Relaxed structures from a DFT study of these cases:
- a 2-atom Mo cluster on bare monoclinic HfO2(-111)
- a single Mo adatom on bare monoclinic HfO2(-111)
- a 3-atom Mo cluster on bare monoclinic HfO2(-111)
- a 4-atom Mo cluster on bare monoclinic HfO2(-111)
- a 5-atom Mo cluster on bare monoclinic HfO2(-111)
- a 6-atom Mo cluster on bare monoclinic HfO2(-111)

They can include metastable forms and reference structures, such as a clean host or a free molecule. Learned potentials proposed many of the starting structures, and made any amorphous part.

A slab (Hf36Mo5O72), relaxed in PBEsol with the first 36 atoms held:
113
Lattice="11.8704 0 0 -4.9449 11.0328 0 0 0 27.3" pbc="T T F"
O 7.924 3.174 2
O 2.319 6.852 2
O -3.286 10.529 2
O 10.59 0.416 2.448
O 4.985 4.093 2.448
O -0.62 7.771 2.448
O 4.385 0.5 2.553
O -1.22 4.177 2.553
O 5.045 7.855 2.553
O 8.164 0.628 2.949
Hf 9.442 2.306 2.904
O 2.559 4.306 2.949
Hf 3.837 5.984 2.904
O -3.046 7.983 2.949
Hf -1.768 9.662 2.904
O 1.771 1.988 3.136
O 8.036 5.665 3.136
O 2.431 9.343 3.136
Hf 3.79 2.556 3.16
Hf -1.815 6.234 3.16
Hf 4.451 9.911 3.16
Hf 6.25 0.095 3.445
Hf 0.579 0.316 3.425
Hf 0.645 3.772 3.445
Hf 6.844 3.994 3.425
Hf 6.91 7.45 3.445
Hf 1.239 7.671 3.425
O 5.826 2.098 3.943
O 0.221 5.776 3.943
O 6.486 9.454 3.943
O -0.571 2.208 4.154
O 5.695 5.886 4.154
O 0.09 9.564 4.154
O 8.513 3.06 4.492
O 2.908 6.738 4.492
O -2.697 10.416 4.492
O 3.735 2.875 5.132
O -1.877 6.561 5.132
O 4.392 10.25 5.123
O 6.636 0.188 5.498
O 1.027 3.853 5.492
O 7.29 7.51 5.504
O 0.223 0.275 5.72
O 6.504 3.944 5.724
O 0.886 7.613 5.731
Hf 5.485 2.013 6.027
Hf -0.129 5.696 6.019
Hf 6.152 9.382 6.046
O 4.227 0.426 6.225
O -1.398 4.101 6.202
O 4.883 7.771 6.238
Hf -0.289 2.239 6.273
Hf 5.981 5.913 6.279
Hf 0.383 9.601 6.291
Hf 8.531 3.537 6.494
O 4.021 5.346 6.535
Hf 2.923 7.21 6.48
Hf -2.679 10.872 6.502
O 9.64 1.689 6.596
O -1.559 9.027 6.566
Hf 8.382 0.074 6.748
Hf 2.771 3.762 6.723
Hf -2.839 7.464 6.749
O 1.758 1.831 7.037
O 2.424 9.191 7.03
O 8.014 5.512 7.099
O -3.966 9.299 7.22
O 7.217 1.929 7.29
O 1.602 5.577 7.275
O 4.54 2.926 7.639
O -1.08 6.547 7.632
O 5.13 10.237 7.609
O -0.221 2.755 8.299
O 5.934 6.221 8.327
O 0.363 9.956 8.314
O 8.802 3.572 8.637
O 3.177 7.207 8.586
O 2.654 0.009 8.662
O 2.44 3.66 8.815
O -3.165 7.354 8.814
O 3.057 11.023 8.848
Hf 1.475 1.769 9.266
Hf 7.59 2.002 9.338
Hf 7.689 5.497 9.347
Hf 1.976 5.644 9.322
Hf 2.014 9.091 9.315
O 0.125 0.162 9.374
Hf -3.538 9.389 9.414
O 6.272 8.751 9.506
Hf 4.513 3.309 9.602
Hf -1.132 6.833 9.599
Hf 5.055 10.509 9.632
O 0.886 7.392 9.691
O 5.649 1.503 9.81
O 6.521 3.837 9.794
Hf 4.957 7.153 9.804
Hf -1.248 3.421 9.851
O 0.104 5.045 9.892
Hf -0.496 10.833 9.978
O 9.421 1.604 10.228
O 3.856 5.293 10.228
O -1.547 8.802 10.186
O -2.35 5.321 10.33
O 3.881 8.951 10.285
O 3.263 1.979 10.547
O 1.062 9.958 10.788
O 0.147 2.355 10.86
O 6.639 6.554 10.858
Mo 0.458 0.332 11.533
Mo 7.123 8.527 11.551
Mo 2.543 0.767 12.051
Mo -2.421 9.398 12.233
Mo -4.176 9.778 13.529

A slab (Hf36Mo5O72), relaxed in rev-vdW-DF2 with the first 36 atoms held:
113
Lattice="11.8704 0 0 -4.9449 11.0328 0 0 0 27.3" pbc="T T F"
O 7.924 3.174 2
O 2.319 6.852 2
O -3.286 10.529 2
O 10.59 0.416 2.448
O 4.985 4.093 2.448
O -0.62 7.771 2.448
O 4.385 0.5 2.553
O -1.22 4.177 2.553
O 5.045 7.855 2.553
O 8.164 0.628 2.949
Hf 9.442 2.306 2.904
O 2.559 4.306 2.949
Hf 3.837 5.984 2.904
O -3.046 7.983 2.949
Hf -1.768 9.662 2.904
O 1.771 1.988 3.136
O 8.036 5.665 3.136
O 2.431 9.343 3.136
Hf 3.79 2.556 3.16
Hf -1.815 6.234 3.16
Hf 4.451 9.911 3.16
Hf 6.25 0.095 3.445
Hf 0.579 0.316 3.425
Hf 0.645 3.772 3.445
Hf 6.844 3.994 3.425
Hf 6.91 7.45 3.445
Hf 1.239 7.671 3.425
O 5.826 2.098 3.943
O 0.221 5.776 3.943
O 6.486 9.454 3.943
O -0.571 2.208 4.154
O 5.695 5.886 4.154
O 0.09 9.564 4.154
O 8.513 3.06 4.492
O 2.908 6.738 4.492
O -2.697 10.416 4.492
O 3.729 2.872 5.146
O -1.882 6.564 5.147
O 4.389 10.251 5.138
O 6.64 0.189 5.512
O 1.031 3.853 5.506
O 7.295 7.513 5.519
O 0.222 0.272 5.742
O 6.5 3.941 5.743
O 0.881 7.61 5.751
Hf 5.486 2.016 6.049
Hf -0.13 5.699 6.04
Hf 6.152 9.384 6.068
O -1.4 4.101 6.222
O 4.224 0.425 6.254
Hf -0.289 2.239 6.298
Hf 5.981 5.912 6.302
O 4.883 7.77 6.263
Hf 0.383 9.6 6.317
Hf 8.528 3.532 6.515
O 4.018 5.34 6.547
Hf 2.92 7.204 6.5
Hf -2.681 10.866 6.525
O 9.639 1.683 6.617
O -1.563 9.021 6.588
Hf 8.379 0.064 6.776
Hf 2.769 3.753 6.751
Hf -2.844 7.453 6.782
O 1.756 1.827 7.073
O 8.016 5.509 7.124
O 2.425 9.187 7.056
O 7.21 1.922 7.329
O 1.594 5.571 7.313
O -3.974 9.294 7.269
O 4.547 2.924 7.679
O -1.077 6.537 7.677
O 5.134 10.229 7.651
O -0.234 2.742 8.344
O 5.924 6.2 8.369
O 0.359 9.943 8.356
O 3.183 7.201 8.62
O 2.65 0.002 8.714
O 8.802 3.568 8.674
O 2.438 3.654 8.857
O -3.17 7.345 8.865
O 3.055 11.013 8.892
Hf 1.469 1.765 9.324
O 0.12 0.157 9.443
Hf 7.584 1.993 9.391
Hf 7.685 5.487 9.405
Hf 1.973 5.637 9.375
Hf 2.015 9.089 9.373
Hf -3.547 9.38 9.48
O 6.269 8.739 9.571
Hf 4.509 3.302 9.658
Hf -1.135 6.828 9.656
Hf 5.052 10.504 9.689
O 0.885 7.388 9.754
O 5.64 1.487 9.85
Hf -1.252 3.413 9.916
O 6.52 3.824 9.871
O 0.102 5.036 9.947
Hf 4.951 7.139 9.863
Hf -0.508 10.818 10.04
O -1.551 8.799 10.249
O 9.412 1.596 10.304
O 3.844 5.287 10.305
O -2.357 5.313 10.409
O 3.877 8.94 10.363
O 3.256 1.976 10.612
O 0.157 2.363 10.928
O 6.635 6.529 10.921
O 1.066 9.956 10.857
Mo 0.467 0.324 11.636
Mo 7.124 8.514 11.649
Mo 2.561 0.764 12.151
Mo -2.419 9.369 12.355
Mo -4.178 9.766 13.649

A slab (Hf36Mo6O72), relaxed in r2SCAN+rVV10 with the first 36 atoms held:
114
Lattice="11.8704 0 0 -4.9449 11.0328 0 0 0 27.3" pbc="T T F"
O 7.924 3.174 2
O 2.319 6.852 2
O -3.286 10.529 2
O 10.59 0.416 2.448
O 4.985 4.093 2.448
O -0.62 7.771 2.448
O 4.385 0.5 2.553
O -1.22 4.177 2.553
O 5.045 7.855 2.553
O 8.164 0.628 2.949
Hf 9.442 2.306 2.904
O 2.559 4.306 2.949
Hf 3.837 5.984 2.904
O -3.046 7.983 2.949
Hf -1.768 9.662 2.904
O 1.771 1.988 3.136
O 8.036 5.665 3.136
O 2.431 9.343 3.136
Hf 3.79 2.556 3.16
Hf -1.815 6.234 3.16
Hf 4.451 9.911 3.16
Hf 6.25 0.095 3.445
Hf 0.579 0.316 3.425
Hf 0.645 3.772 3.445
Hf 6.844 3.994 3.425
Hf 6.91 7.45 3.445
Hf 1.239 7.671 3.425
O 5.826 2.098 3.943
O 0.221 5.776 3.943
O 6.486 9.454 3.943
O -0.571 2.208 4.154
O 5.695 5.886 4.154
O 0.09 9.564 4.154
O 8.513 3.06 4.492
O 2.908 6.738 4.492
O -2.697 10.416 4.492
O 3.734 2.882 5.135
O -1.881 6.578 5.135
O 4.395 10.254 5.114
O 6.628 0.186 5.496
O 1.031 3.855 5.499
O 7.298 7.505 5.501
O 0.219 0.271 5.725
O 6.5 3.949 5.724
O 0.891 7.614 5.738
Hf 5.476 2.022 6.034
Hf -0.138 5.71 6.033
Hf 6.175 9.372 6.039
O -1.389 4.099 6.192
O 4.892 7.772 6.234
O 4.222 0.43 6.259
Hf -0.28 2.236 6.277
Hf 5.978 5.913 6.276
Hf 0.382 9.591 6.283
Hf 8.545 3.545 6.482
Hf 2.938 7.206 6.48
Hf -2.694 10.863 6.515
O 9.642 1.688 6.599
O 4.025 5.345 6.556
O -1.548 9.028 6.585
Hf 8.369 0.082 6.713
Hf 2.76 3.749 6.74
Hf -2.838 7.467 6.793
O 1.761 1.83 7.046
O 2.462 9.182 7.025
O 8.015 5.516 7.086
O -3.968 9.282 7.226
O 7.225 1.945 7.271
O 1.616 5.594 7.29
O 4.534 2.927 7.648
O -1.112 6.527 7.635
O 5.126 10.244 7.579
O -0.235 2.727 8.301
O 5.963 6.247 8.336
O 0.472 9.99 8.283
O 8.809 3.612 8.628
O 3.224 7.256 8.617
O -2.365 10.989 8.674
O 8.024 0.009 8.823
O 2.44 3.657 8.839
O -3.184 7.321 8.895
Hf 1.409 1.754 9.347
Hf 7.609 2.025 9.312
Hf 7.705 5.45 9.297
Hf 2.006 5.658 9.333
Hf 2.074 9.11 9.31
O 0.129 0.146 9.4
O 6.266 8.787 9.545
Hf 5.105 10.568 9.534
Hf 4.491 3.299 9.617
Hf -1.071 6.833 9.65
Hf -3.599 9.393 9.568
O 5.673 1.506 9.714
O 0.934 7.434 9.68
O 6.512 3.819 9.767
O 0.116 5.085 9.848
Hf 5.018 7.202 9.823
Hf -0.558 10.928 9.793
Hf -1.177 3.395 9.904
O -1.451 8.87 9.956
O 9.463 1.609 10.208
O 3.872 5.294 10.232
O 3.913 9.034 10.338
O 3.284 1.849 10.518
O 9.518 5.225 10.461
O 0.32 2.512 10.819
O 1.041 10.012 10.834
O 6.593 6.391 10.862
Mo -1.745 8.729 12.002
Mo 3.148 0.434 12.204
Mo -3.808 9.922 12.249
Mo 7.709 7.406 12.288
Mo -2.323 6.344 12.352
Mo 0.017 10.23 12.605

A slab (Hf36Mo6O72), relaxed in r2SCAN+rVV10 with the first 36 atoms held:
114
Lattice="11.8704 0 0 -4.9449 11.0328 0 0 0 27.3" pbc="T T F"
O 7.924 3.174 2
O 2.319 6.852 2
O -3.286 10.529 2
O 10.59 0.416 2.448
O 4.985 4.093 2.448
O -0.62 7.771 2.448
O 4.385 0.5 2.553
O -1.22 4.177 2.553
O 5.045 7.855 2.553
O 8.164 0.628 2.949
Hf 9.442 2.306 2.904
O 2.559 4.306 2.949
Hf 3.837 5.984 2.904
O -3.046 7.983 2.949
Hf -1.768 9.662 2.904
O 1.771 1.988 3.136
O 8.036 5.665 3.136
O 2.431 9.343 3.136
Hf 3.79 2.556 3.16
Hf -1.815 6.234 3.16
Hf 4.451 9.911 3.16
Hf 6.25 0.095 3.445
Hf 0.579 0.316 3.425
Hf 0.645 3.772 3.445
Hf 6.844 3.994 3.425
Hf 6.91 7.45 3.445
Hf 1.239 7.671 3.425
O 5.826 2.098 3.943
O 0.221 5.776 3.943
O 6.486 9.454 3.943
O -0.571 2.208 4.154
O 5.695 5.886 4.154
O 0.09 9.564 4.154
O 8.513 3.06 4.492
O 2.908 6.738 4.492
O -2.697 10.416 4.492
O 3.741 2.884 5.13
O -1.871 6.578 5.134
O 4.385 10.252 5.128
O 6.643 0.184 5.501
O 1.034 3.854 5.494
O 7.289 7.505 5.501
O 0.225 0.278 5.724
O 6.505 3.946 5.731
O 0.887 7.623 5.734
Hf 5.497 2.016 6.03
Hf -0.126 5.704 6.027
Hf 6.141 9.387 6.054
O 4.223 0.432 6.206
O -1.394 4.109 6.173
O 4.88 7.777 6.237
Hf -0.291 2.239 6.272
Hf 5.98 5.914 6.276
Hf 0.381 9.609 6.291
Hf 8.543 3.546 6.494
O 4.018 5.352 6.533
Hf 2.924 7.221 6.489
Hf -2.674 10.866 6.486
O 9.648 1.688 6.598
O -1.549 9.022 6.581
Hf 2.776 3.771 6.715
Hf 8.394 0.068 6.765
Hf -2.843 7.453 6.756
O 1.779 1.826 7.038
O 8.027 5.524 7.088
O 2.405 9.198 7.065
O -3.972 9.282 7.206
O 7.228 1.928 7.29
O 1.601 5.593 7.276
O 4.547 2.923 7.635
O 5.141 10.237 7.628
O -1.084 6.537 7.653
O -0.205 2.801 8.278
O 5.937 6.222 8.318
O 0.374 10.077 8.32
O 8.849 3.58 8.618
O 3.197 7.21 8.595
O -2.321 10.943 8.63
O 2.439 3.683 8.808
O -3.154 7.386 8.845
O 8.031 0.002 8.88
Hf 1.513 1.76 9.228
O 0.148 0.167 9.328
Hf 7.619 2.021 9.336
Hf 1.981 5.655 9.327
Hf 7.693 5.489 9.353
Hf 2.012 9.145 9.361
Hf -3.613 9.429 9.388
Hf 4.508 3.271 9.596
Hf -1.126 6.846 9.622
O 0.879 7.433 9.646
O 6.263 8.723 9.561
Hf 5.075 10.526 9.695
O 5.708 1.5 9.829
O 6.537 3.826 9.755
Hf 4.957 7.12 9.813
Hf -1.207 3.421 9.856
O 0.119 5.079 9.931
Hf -0.533 10.89 9.933
O 9.451 1.649 10.236
O 3.849 5.281 10.246
O 3.315 1.782 10.289
O -2.333 5.319 10.326
O -1.564 8.847 10.29
O 3.868 8.96 10.328
O 0.277 2.345 10.805
O 6.635 6.458 10.824
O 1.004 9.996 10.807
Mo 0.322 0.33 11.625
Mo 7.005 8.468 11.733
Mo -2.769 9.192 12.009
Mo 5.965 10.144 13.207
Mo 1.629 0.04 13.566
Mo 7.687 9.154 14.372

A slab (Hf36Mo6O72), relaxed in PBEsol with the first 36 atoms held:
114
Lattice="11.8704 0 0 -4.9449 11.0328 0 0 0 27.3" pbc="T T F"
O 7.924 3.174 2
O 2.319 6.852 2
O -3.286 10.529 2
O 10.59 0.416 2.448
O 4.985 4.093 2.448
O -0.62 7.771 2.448
O 4.385 0.5 2.553
O -1.22 4.177 2.553
O 5.045 7.855 2.553
O 8.164 0.628 2.949
Hf 9.442 2.306 2.904
O 2.559 4.306 2.949
Hf 3.837 5.984 2.904
O -3.046 7.983 2.949
Hf -1.768 9.662 2.904
O 1.771 1.988 3.136
O 8.036 5.665 3.136
O 2.431 9.343 3.136
Hf 3.79 2.556 3.16
Hf -1.815 6.234 3.16
Hf 4.451 9.911 3.16
Hf 6.25 0.095 3.445
Hf 0.579 0.316 3.425
Hf 0.645 3.772 3.445
Hf 6.844 3.994 3.425
Hf 6.91 7.45 3.445
Hf 1.239 7.671 3.425
O 5.826 2.098 3.943
O 0.221 5.776 3.943
O 6.486 9.454 3.943
O -0.571 2.208 4.154
O 5.695 5.886 4.154
O 0.09 9.564 4.154
O 8.513 3.06 4.492
O 2.908 6.738 4.492
O -2.697 10.416 4.492
O 3.733 2.88 5.136
O -1.882 6.57 5.133
O 4.393 10.254 5.115
O 6.627 0.189 5.496
O 1.029 3.854 5.498
O 7.294 7.504 5.498
O 0.22 0.272 5.719
O 6.5 3.946 5.719
O 0.894 7.612 5.734
Hf 5.472 2.017 6.029
Hf -0.138 5.703 6.024
Hf 6.17 9.368 6.031
O -1.39 4.096 6.201
O 4.887 7.769 6.232
O 4.219 0.426 6.252
Hf -0.278 2.236 6.277
Hf 5.98 5.914 6.275
Hf 0.384 9.594 6.279
Hf 8.539 3.545 6.483
Hf 2.934 7.202 6.479
Hf -2.701 10.86 6.514
O 9.641 1.692 6.605
O 4.028 5.342 6.565
O -1.548 9.028 6.582
Hf 8.37 0.085 6.717
Hf 2.76 3.743 6.746
Hf -2.839 7.47 6.787
O 1.754 1.828 7.05
O 2.46 9.181 7.025
O 8.004 5.514 7.083
O -3.972 9.282 7.213
O 7.226 1.949 7.272
O 1.618 5.584 7.285
O 4.529 2.917 7.646
O -1.105 6.532 7.623
O 5.129 10.248 7.575
O -0.241 2.704 8.31
O 5.967 6.268 8.334
O 0.468 9.994 8.278
O 8.806 3.633 8.643
O 3.213 7.255 8.615
O -2.369 10.985 8.672
O 8.02 0.012 8.822
O 2.436 3.642 8.845
O -3.177 7.31 8.872
Hf 7.609 2.034 9.308
Hf 7.694 5.462 9.302
Hf 2.007 5.651 9.324
Hf 2.064 9.105 9.3
O 0.122 0.138 9.445
Hf 1.404 1.736 9.36
Hf 5.095 10.564 9.53
Hf 4.485 3.293 9.614
Hf -1.068 6.825 9.63
O 6.256 8.784 9.551
Hf -3.597 9.371 9.562
O 5.676 1.512 9.733
O 0.934 7.424 9.685
O 6.501 3.825 9.755
O 0.116 5.08 9.844
Hf 5.001 7.207 9.818
Hf -0.56 10.934 9.791
Hf -1.173 3.39 9.906
O -1.435 8.861 9.936
O 9.458 1.612 10.2
O 3.866 5.288 10.218
O 3.902 9.035 10.326
O 3.287 1.841 10.539
O -2.346 5.254 10.478
O 0.312 2.506 10.826
O 1.026 9.996 10.83
O 6.553 6.378 10.871
Mo -1.761 8.728 11.955
Mo 3.142 0.421 12.194
Mo 7.687 7.456 12.202
Mo -3.824 9.948 12.168
Mo -2.375 6.371 12.319
Mo -0.004 10.213 12.583

A slab (Hf36Mo6O72), relaxed in rev-vdW-DF2 with the first 36 atoms held:
114
Lattice="11.8704 0 0 -4.9449 11.0328 0 0 0 27.3" pbc="T T F"
O 7.924 3.174 2
O 2.319 6.852 2
O -3.286 10.529 2
O 10.59 0.416 2.448
O 4.985 4.093 2.448
O -0.62 7.771 2.448
O 4.385 0.5 2.553
O -1.22 4.177 2.553
O 5.045 7.855 2.553
O 8.164 0.628 2.949
Hf 9.442 2.306 2.904
O 2.559 4.306 2.949
Hf 3.837 5.984 2.904
O -3.046 7.983 2.949
Hf -1.768 9.662 2.904
O 1.771 1.988 3.136
O 8.036 5.665 3.136
O 2.431 9.343 3.136
Hf 3.79 2.556 3.16
Hf -1.815 6.234 3.16
Hf 4.451 9.911 3.16
Hf 6.25 0.095 3.445
Hf 0.579 0.316 3.425
Hf 0.645 3.772 3.445
Hf 6.844 3.994 3.425
Hf 6.91 7.45 3.445
Hf 1.239 7.671 3.425
O 5.826 2.098 3.943
O 0.221 5.776 3.943
O 6.486 9.454 3.943
O -0.571 2.208 4.154
O 5.695 5.886 4.154
O 0.09 9.564 4.154
O 8.513 3.06 4.492
O 2.908 6.738 4.492
O -2.697 10.416 4.492
O 4.391 10.255 5.129
O 3.729 2.88 5.15
O -1.887 6.571 5.15
O 6.631 0.191 5.509
O 1.034 3.855 5.513
O 7.3 7.505 5.513
O 0.218 0.27 5.74
O 6.497 3.945 5.74
O 0.889 7.61 5.754
Hf 5.474 2.02 6.05
Hf -0.139 5.708 6.046
Hf 6.171 9.37 6.053
O -1.393 4.096 6.219
O 4.216 0.426 6.278
Hf -0.278 2.237 6.301
Hf 5.979 5.915 6.298
O 4.886 7.769 6.253
Hf 0.384 9.594 6.305
Hf 8.537 3.538 6.503
Hf 2.93 7.197 6.499
Hf -2.702 10.854 6.538
O 9.64 1.686 6.623
O 4.024 5.338 6.577
O -1.55 9.022 6.605
Hf 8.368 0.075 6.744
Hf 2.759 3.738 6.773
Hf -2.842 7.461 6.82
O 1.754 1.824 7.081
O 8.007 5.512 7.114
O 2.458 9.179 7.051
O 7.22 1.942 7.31
O 1.609 5.581 7.325
O -3.978 9.276 7.256
O 5.133 10.24 7.618
O 4.537 2.917 7.687
O -1.101 6.525 7.669
O 0.456 9.978 8.322
O -0.249 2.704 8.352
O 5.955 6.244 8.378
O 8.81 3.621 8.675
O 3.216 7.25 8.65
O -2.367 10.981 8.719
O 8.019 -0.001 8.866
O 2.435 3.639 8.886
O -3.179 7.306 8.932
Hf 7.693 5.447 9.348
Hf 1.405 1.739 9.409
Hf 7.606 2.021 9.363
Hf 2.001 5.647 9.378
Hf 2.063 9.102 9.358
O 0.123 0.132 9.496
O 6.259 8.768 9.604
Hf -3.6 9.367 9.634
Hf 5.096 10.551 9.589
Hf 4.484 3.288 9.671
Hf -1.08 6.82 9.69
O 0.927 7.421 9.742
O 5.671 1.496 9.777
O 6.505 3.813 9.826
O 0.108 5.069 9.898
Hf 4.997 7.189 9.884
Hf -0.567 10.919 9.859
Hf -1.183 3.38 9.969
O -1.444 8.855 10.026
O 9.448 1.599 10.277
O 3.855 5.285 10.298
O 3.9 9.02 10.406
O 9.51 5.239 10.546
O 3.281 1.843 10.603
O 0.324 2.513 10.891
O 6.571 6.371 10.932
O 1.04 9.999 10.895
Mo -1.753 8.714 12.072
Mo 3.149 0.426 12.292
Mo 7.686 7.422 12.322
Mo -3.83 9.933 12.272
Mo -2.36 6.342 12.429
Mo 0.02 10.218 12.679

A slab (Hf36Mo6O72), relaxed in PBEsol with the first 36 atoms held:
114
Lattice="11.8704 0 0 -4.9449 11.0328 0 0 0 27.3" pbc="T T F"
O 7.924 3.174 2
O 2.319 6.852 2
O -3.286 10.529 2
O 10.59 0.416 2.448
O 4.985 4.093 2.448
O -0.62 7.771 2.448
O 4.385 0.5 2.553
O -1.22 4.177 2.553
O 5.045 7.855 2.553
O 8.164 0.628 2.949
Hf 9.442 2.306 2.904
O 2.559 4.306 2.949
Hf 3.837 5.984 2.904
O -3.046 7.983 2.949
Hf -1.768 9.662 2.904
O 1.771 1.988 3.136
O 8.036 5.665 3.136
O 2.431 9.343 3.136
Hf 3.79 2.556 3.16
Hf -1.815 6.234 3.16
Hf 4.451 9.911 3.16
Hf 6.25 0.095 3.445
Hf 0.579 0.316 3.425
Hf 0.645 3.772 3.445
Hf 6.844 3.994 3.425
Hf 6.91 7.45 3.445
Hf 1.239 7.671 3.425
O 5.826 2.098 3.943
O 0.221 5.776 3.943
O 6.486 9.454 3.943
O -0.571 2.208 4.154
O 5.695 5.886 4.154
O 0.09 9.564 4.154
O 8.513 3.06 4.492
O 2.908 6.738 4.492
O -2.697 10.416 4.492
O 3.74 2.881 5.129
O -1.873 6.572 5.133
O 4.383 10.249 5.128
O 6.642 0.185 5.5
O 1.031 3.855 5.493
O 7.286 7.506 5.5
O 0.226 0.277 5.719
O 6.505 3.944 5.727
O 0.888 7.621 5.731
Hf 5.494 2.011 6.023
Hf -0.13 5.699 6.021
Hf 6.136 9.382 6.047
O 4.221 0.429 6.203
O -1.397 4.105 6.176
O 4.875 7.774 6.233
Hf -0.289 2.24 6.27
Hf 5.982 5.916 6.276
Hf 0.382 9.611 6.289
Hf 8.537 3.542 6.493
O 4.018 5.353 6.536
Hf 2.917 7.217 6.489
Hf -2.68 10.865 6.482
O 9.647 1.688 6.597
O -1.55 9.022 6.578
Hf 2.775 3.771 6.718
Hf 8.395 0.068 6.769
Hf -2.842 7.455 6.756
O 1.774 1.826 7.036
O 8.021 5.522 7.089
O 2.399 9.197 7.065
O -3.973 9.28 7.199
O 7.228 1.924 7.287
O 1.601 5.588 7.274
O 4.544 2.92 7.628
O -1.085 6.538 7.646
O 5.141 10.235 7.627
O -0.205 2.799 8.277
O 5.935 6.232 8.316
O 0.367 10.076 8.32
O 8.844 3.579 8.618
O 3.186 7.212 8.597
O -2.317 10.945 8.622
O 2.436 3.678 8.808
O -3.152 7.384 8.839
O 3.081 11.031 8.879
Hf 1.515 1.753 9.227
O 0.146 0.162 9.321
Hf 7.617 2.021 9.331
Hf 7.687 5.489 9.348
Hf 1.978 5.654 9.323
Hf 2.002 9.139 9.355
Hf -3.609 9.432 9.372
Hf 4.505 3.268 9.587
Hf -1.132 6.836 9.617
O 6.268 8.719 9.561
O 6.532 3.824 9.748
O 0.872 7.426 9.652
Hf 5.067 10.522 9.694
O 5.707 1.501 9.838
Hf -1.211 3.415 9.849
Hf 4.951 7.116 9.819
O 0.116 5.073 9.933
Hf -0.537 10.891 9.935
O 9.445 1.644 10.231
O 3.847 5.278 10.238
O 3.317 1.779 10.284
O -2.335 5.313 10.316
O -1.577 8.837 10.302
O 3.866 8.958 10.319
O 0.263 2.328 10.805
O 6.632 6.456 10.824
O 0.996 9.989 10.803
Mo 0.326 0.33 11.583
Mo 6.97 8.479 11.676
Mo -2.794 9.188 11.978
Mo 5.978 10.147 13.176
Mo 1.625 0.042 13.532
Mo 7.701 9.159 14.335

A slab (Hf36Mo6O72), relaxed in rev-vdW-DF2 with the first 36 atoms held:
114
Lattice="11.8704 0 0 -4.9449 11.0328 0 0 0 27.3" pbc="T T F"
O 7.924 3.174 2
O 2.319 6.852 2
O -3.286 10.529 2
O 10.59 0.416 2.448
O 4.985 4.093 2.448
O -0.62 7.771 2.448
O 4.385 0.5 2.553
O -1.22 4.177 2.553
O 5.045 7.855 2.553
O 8.164 0.628 2.949
Hf 9.442 2.306 2.904
O 2.559 4.306 2.949
Hf 3.837 5.984 2.904
O -3.046 7.983 2.949
Hf -1.768 9.662 2.904
O 1.771 1.988 3.136
O 8.036 5.665 3.136
O 2.431 9.343 3.136
Hf 3.79 2.556 3.16
Hf -1.815 6.234 3.16
Hf 4.451 9.911 3.16
Hf 6.25 0.095 3.445
Hf 0.579 0.316 3.425
Hf 0.645 3.772 3.445
Hf 6.844 3.994 3.425
Hf 6.91 7.45 3.445
Hf 1.239 7.671 3.425
O 5.826 2.098 3.943
O 0.221 5.776 3.943
O 6.486 9.454 3.943
O -0.571 2.208 4.154
O 5.695 5.886 4.154
O 0.09 9.564 4.154
O 8.513 3.06 4.492
O 2.908 6.738 4.492
O -2.697 10.416 4.492
O 3.736 2.881 5.144
O -1.877 6.577 5.149
O 4.38 10.251 5.142
O 6.646 0.186 5.514
O 1.036 3.856 5.507
O 7.292 7.508 5.514
O 0.223 0.275 5.74
O 6.501 3.942 5.748
O 0.884 7.62 5.751
Hf 5.495 2.014 6.045
Hf -0.129 5.703 6.042
Hf 6.137 9.385 6.07
O 4.218 0.429 6.229
O -1.399 4.105 6.194
Hf -0.289 2.241 6.293
Hf 5.982 5.916 6.299
O 4.874 7.773 6.255
Hf 0.383 9.611 6.316
Hf 8.535 3.537 6.514
Hf 2.916 7.212 6.51
Hf -2.682 10.857 6.505
O 9.646 1.683 6.618
O 4.017 5.347 6.552
O -1.551 9.016 6.601
Hf 2.774 3.763 6.746
Hf 8.393 0.059 6.797
Hf -2.845 7.445 6.787
O 1.772 1.822 7.069
O 8.022 5.519 7.116
O 2.401 9.194 7.094
O -3.98 9.274 7.245
O 7.221 1.918 7.327
O 1.594 5.584 7.313
O 4.548 2.914 7.672
O -1.083 6.527 7.691
O 5.143 10.226 7.667
O -0.217 2.792 8.32
O 5.928 6.217 8.358
O 0.362 10.065 8.365
O 3.196 7.207 8.631
O 8.845 3.576 8.655
O -2.321 10.94 8.667
O 2.436 3.673 8.851
O -3.157 7.377 8.891
O 3.082 11.024 8.925
Hf 1.507 1.75 9.275
O 0.139 0.16 9.382
Hf 7.612 2.015 9.384
Hf 7.685 5.482 9.403
Hf 1.977 5.649 9.376
Hf 2.005 9.138 9.414
Hf -3.613 9.421 9.438
Hf 4.499 3.26 9.647
O 6.263 8.714 9.621
Hf -1.133 6.833 9.674
O 0.873 7.424 9.707
O 6.529 3.818 9.818
Hf 5.067 10.519 9.752
O 5.701 1.489 9.886
Hf -1.216 3.411 9.913
Hf 4.948 7.108 9.875
O 0.116 5.067 9.993
Hf -0.546 10.879 9.995
O 9.437 1.641 10.306
O 3.837 5.273 10.315
O 3.304 1.773 10.361
O -2.342 5.306 10.394
O -1.574 8.834 10.359
O 3.862 8.948 10.399
O 0.271 2.335 10.871
O 6.634 6.446 10.89
O 1.001 9.985 10.873
Mo 0.326 0.329 11.686
Mo 6.98 8.471 11.782
Mo -2.777 9.184 12.074
Mo 5.96 10.152 13.28
Mo 1.635 0.045 13.644
Mo 7.691 9.152 14.448
